Relaxed crystal structures

BeAl2Sn2N4 (R-3m), relaxed in r2SCAN+rVV10:
{"group": "R-3m", "cell": {"a": 3.208, "c": 43.291}, "sites": [["Be", "3a", 0, 0, 0], ["Al", "6c", 0, 0, 0.3845], ["Sn", "6c", 0, 0, 0.1196], ["N", "6c", 0, 0, 0.0355], ["N", "6c", 0, 0, 0.4261]]}

BeAl2Sn2N4 (P3m1), relaxed in r2SCAN+rVV10:
{"group": "P3m1", "cell": {"a": 3.143, "c": 13.871}, "sites": [["Sn", "1b", "1/3", "2/3", 0], ["N", "1a", 0, 0, 0.0882], ["Al", "1a", 0, 0, 0.2156], ["N", "1b", "1/3", "2/3", 0.2791], ["Be", "1c", "2/3", "1/3", 0.3533], ["N", "1c", "2/3", "1/3", 0.4653], ["Al", "1b", "1/3", "2/3", 0.5129], ["N", "1b", "1/3", "2/3", 0.6444], ["Sn", "1c", "2/3", "1/3", 0.7277]]}

BeAl2SnN4 (Pmn21), relaxed in r2SCAN+rVV10:
{"group": "Pmn2_1", "cell": {"a": 6.219, "b": 5.429, "c": 5.043}, "sites": [["Al", "4b", 0.2511, 0.3381, 0], ["Sn", "2a", 0, 0.8462, -0.0012], ["Be", "2a", 0, 0.1806, 0.503], ["N", "4b", 0.2275, 0.3361, 0.3742], ["N", "2a", 0, 0.8483, 0.4117], ["N", "2a", 0, 0.1976, 0.8564]]}

BeAl2Sn2N4 (P21), relaxed in r2SCAN+rVV10:
{"group": "P2_1", "cell": {"a": 5.537, "b": 5.046, "c": 8.815, "beta": 110.14}, "sites": [["Al", "2a", 0.1366, 0.0017, 0.0921], ["Al", "2a", 0.4599, 0.5, 0.0927], ["N", "2a", 0.1358, 0.3793, 0.0979], ["N", "2a", 0.4572, 0.8767, 0.0859], ["Sn", "2a", 0.7507, -0.0172, 0.3094], ["Be", "2a", 0.0199, 0.5233, 0.2331], ["N", "2a", 0.7598, 0.4016, 0.2687], ["N", "2a", 0.09, 0.8464, 0.2738], ["Sn", "2a", 0.6508, 0.4843, 0.4923]]}

BeAl2Sn2N4 (Pmn21), relaxed in r2SCAN+rVV10:
{"group": "Pmn2_1", "cell": {"a": 6.179, "b": 30.07, "c": 5.031}, "sites": [["Be", "2a", 0, 0.0328, 0.503], ["Be", "2a", 0, 0.2143, 0.5034], ["Be", "2a", 0, 0.8516, 0.5037], ["Be", "2a", 0, 0.6829, 0.5222], ["N", "2a", 0, 0.0357, 0.8559], ["N", "2a", 0, 0.2164, 0.8554], ["N", "2a", 0, 0.8546, 0.8561], ["N", "2a", 0, 0.6719, 0.8486], ["Al", "4b", 0.2512, 0.0613, 0], ["Al", "4b", 0.2474, 0.2424, 0.0006], ["Al", "4b", 0.251, 0.8802, 0], ["Al", "4b", 0.2462, 0.6985, -0.0004], ["N", "4b", 0.2274, 0.061, 0.3743], ["N", "4b", 0.2284, 0.2423, 0.3755], ["N", "4b", 0.2271, 0.8799, 0.3743], ["N", "4b", 0.2297, 0.6986, 0.3751], ["Sn", "2a", 0, 0.1531, -0.001], ["Sn", "2a", 0, 0.3418, 0.9875], ["Sn", "2a", 0, 0.9723, -0.0013], ["Sn", "2a", 0, 0.7913, -0.0001], ["N", "2a", 0, 0.1538, 0.4119], ["N", "2a", 0, 0.3322, 0.4021], ["N", "2a", 0, 0.9727, 0.412], ["N", "2a", 0, 0.7912, 0.4134], ["Sn", "2a", 0, 0.6017, -0.0357], ["Sn", "2a", 0, 0.4035, 0.5461], ["Sn", "2a", 0, 0.4782, 0.0266], ["Sn", "2a", 0, 0.5371, 0.5251]]}

BeAl2Sn2N4 (P21), relaxed in r2SCAN+rVV10:
{"group": "P2_1", "cell": {"a": 5.426, "b": 5.047, "c": 33.639, "beta": 90.64}, "sites": [["Al", "2a", 0.0924, -0.0011, 0.0244], ["Al", "2a", 0.4173, 0.5024, 0.0212], ["N", "2a", 0.0881, 0.3745, 0.0203], ["N", "2a", 0.419, 0.8779, 0.0242], ["Be", "2a", 0.5713, 0.0032, 0.0676], ["N", "2a", 0.5551, 0.3586, 0.0688], ["Sn", "2a", 0.9058, 0.5006, 0.0706], ["N", "2a", 0.9071, 0.912, 0.0699], ["Al", "2a", 0.0968, 0, 0.1157], ["Al", "2a", 0.4197, 0.501, 0.1154], ["N", "2a", 0.0952, 0.3738, 0.1201], ["N", "2a", 0.4215, 0.8749, 0.1108], ["Sn", "2a", 0.607, -0.0009, 0.1614], ["N", "2a", 0.6098, 0.4123, 0.1615], ["Be", "2a", 0.9416, 0.5034, 0.1619], ["N", "2a", 0.9587, 0.8562, 0.1619], ["Al", "2a", 0.103, -0.0002, 0.2083], ["Al", "2a", 0.4268, 0.5011, 0.2076], ["N", "2a", 0.1008, 0.3738, 0.2037], ["N", "2a", 0.429, 0.8748, 0.212], ["Be", "2a", 0.586, 0.0036, 0.2549], ["N", "2a", 0.5688, 0.3576, 0.2541], ["Sn", "2a", 0.9202, 0.4998, 0.2535], ["N", "2a", 0.9188, 0.9124, 0.2541], ["Al", "2a", 0.106, 0.0004, 0.3006], ["Al", "2a", 0.4331, 0.5022, 0.301], ["N", "2a", 0.1072, 0.3748, 0.305], ["N", "2a", 0.4318, 0.8755, 0.2965], ["Sn", "2a", 0.5998, 0.9886, 0.3509], ["N", "2a", 0.6384, 0.4053, 0.3445], ["Be", "2a", 0.9196, 0.5237, 0.3375], ["N", "2a", 0.9603, 0.8463, 0.3454], ["Sn", "2a", 0.5012, 0.4776, 0.4079], ["Sn", "2a", 0.1526, 0.9689, 0.402], ["Sn", "2a", 0.6148, 0.0334, 0.4807], ["Sn", "2a", 0.9501, 0.5587, 0.4611]]}

BeAl2Sn2N4 (Pmc21), relaxed in r2SCAN+rVV10:
{"group": "Pmc2_1", "cell": {"a": 3.134, "b": 58.386, "c": 5.024}, "sites": [["Al", "2a", 0, 0.0153, 0.4971], ["N", "2a", 0, 0.0154, 0.8772], ["Al", "2b", 0.5, 0.0305, -0.0029], ["N", "2b", 0.5, 0.0304, 0.3772], ["Al", "2b", 0.5, 0.061, 0.4971], ["N", "2b", 0.5, 0.0612, 0.8772], ["Al", "2a", 0, 0.0763, -0.003], ["N", "2a", 0, 0.0761, 0.3772], ["Al", "2a", 0, 0.1067, 0.4973], ["N", "2a", 0, 0.107, 0.8773], ["Al", "2b", 0.5, 0.1222, -0.0032], ["N", "2b", 0.5, 0.1218, 0.3772], ["Al", "2b", 0.5, 0.1522, 0.5], ["N", "2b", 0.5, 0.1529, 0.8772], ["Al", "2a", 0, 0.1685, -0.0041], ["N", "2a", 0, 0.167, 0.3757], ["Sn", "2a", 0, 0.2016, 0.5028], ["N", "2a", 0, 0.1995, 0.909], ["Be", "2b", 0.5, 0.214, -0.0024], ["N", "2b", 0.5, 0.2184, 0.3404], ["Be", "2b", 0.5, 0.245, 0.4976], ["N", "2b", 0.5, 0.2409, 0.8397], ["Sn", "2a", 0, 0.2584, -0.0064], ["N", "2a", 0, 0.259, 0.4045], ["Sn", "2a", 0, 0.2938, 0.4942], ["N", "2a", 0, 0.2933, 0.9045], ["Be", "2b", 0.5, 0.3076, -0.0021], ["N", "2b", 0.5, 0.3112, 0.339], ["Be", "2b", 0.5, 0.3377, 0.4927], ["N", "2b", 0.5, 0.334, 0.8375], ["Sn", "2a", 0, 0.3526, 0.9891], ["N", "2a", 0, 0.3519, 0.3986], ["Sn", "2a", 0, 0.3857, 0.5664], ["Sn", "2a", 0, 0.4229, 0.1504], ["Sn", "2a", 0, 0.4534, 0.6374], ["Sn", "2a", 0, 0.4847, 0.1403]]}

BeAl2Sn2N4 (Pmc21), relaxed in r2SCAN+rVV10:
{"group": "Pmc2_1", "cell": {"a": 3.153, "b": 56.923, "c": 5.027}, "sites": [["Al", "2a", 0, 0.0157, 0.494], ["N", "2a", 0, 0.0158, 0.8744], ["Al", "2b", 0.5, 0.0312, 0.994], ["N", "2b", 0.5, 0.031, 0.3744], ["Al", "2b", 0.5, 0.0625, 0.4941], ["N", "2b", 0.5, 0.0627, 0.8744], ["Al", "2a", 0, 0.078, 0.994], ["N", "2a", 0, 0.0778, 0.3744], ["Al", "2a", 0, 0.1092, 0.4943], ["N", "2a", 0, 0.1096, 0.8745], ["Al", "2b", 0.5, 0.125, 0.9938], ["N", "2b", 0.5, 0.1245, 0.3743], ["Al", "2b", 0.5, 0.1558, 0.497], ["N", "2b", 0.5, 0.1565, 0.8744], ["Al", "2a", 0, 0.1724, 0.9929], ["N", "2a", 0, 0.1708, 0.373], ["Sn", "2a", 0, 0.2064, 0.4998], ["N", "2a", 0, 0.2042, 0.906], ["Be", "2b", 0.5, 0.219, 0.9948], ["N", "2b", 0.5, 0.2234, 0.3379], ["Be", "2b", 0.5, 0.2507, 0.4948], ["N", "2b", 0.5, 0.2466, 0.8372], ["Sn", "2a", 0, 0.2644, 0.9906], ["N", "2a", 0, 0.265, 0.4016], ["Sn", "2a", 0, 0.3007, 0.4915], ["N", "2a", 0, 0.3002, 0.9018], ["Be", "2b", 0.5, 0.3148, 0.9952], ["N", "2b", 0.5, 0.3184, 0.3365], ["Be", "2b", 0.5, 0.3455, 0.4901], ["N", "2b", 0.5, 0.3419, 0.8347], ["Sn", "2a", 0, 0.3609, 0.9847], ["N", "2a", 0, 0.3601, 0.3948], ["Sn", "2a", 0, 0.3947, 0.56], ["Sn", "2b", 0.5, 0.4286, 0.117], ["Sn", "2a", 0, 0.4549, 0.6105], ["Sn", "2b", 0.5, 0.4852, 0.1134]]}

BeAl2Sn2N4 (P21/m), relaxed in r2SCAN+rVV10:
{"group": "P2_1/m", "cell": {"a": 5.424, "b": 3.13, "c": 27.392, "beta": 93.89}, "sites": [["Be", "2e", 0.2073, 0.25, 0.3744], ["Be", "2e", 0.7899, 0.25, 0.1284], ["Al", "2e", 0.149, 0.25, 0.2068], ["Al", "2e", 0.3527, 0.25, 0.792], ["Al", "2e", 0.6527, 0.25, 0.7014], ["Al", "2e", 0.8472, 0.25, 0.2973], ["Sn", "2e", 0.2481, 0.25, 0.4952], ["Sn", "2e", 0.2853, 0.25, 0.5997], ["Sn", "2e", 0.7156, 0.25, 0.8944], ["Sn", "2e", 0.7601, 0.25, 0.0309], ["N", "2e", 0.024, 0.25, 0.0939], ["N", "2e", 0.1751, 0.25, 0.2764], ["N", "2e", 0.3283, 0.25, 0.7226], ["N", "2e", 0.5357, 0.25, 0.093], ["N", "2e", 0.6529, 0.25, 0.6319], ["N", "2e", 0.6914, 0.25, 0.8148], ["N", "2e", 0.8081, 0.25, 0.1881], ["N", "2e", 0.8951, 0.25, 0.3666]]}
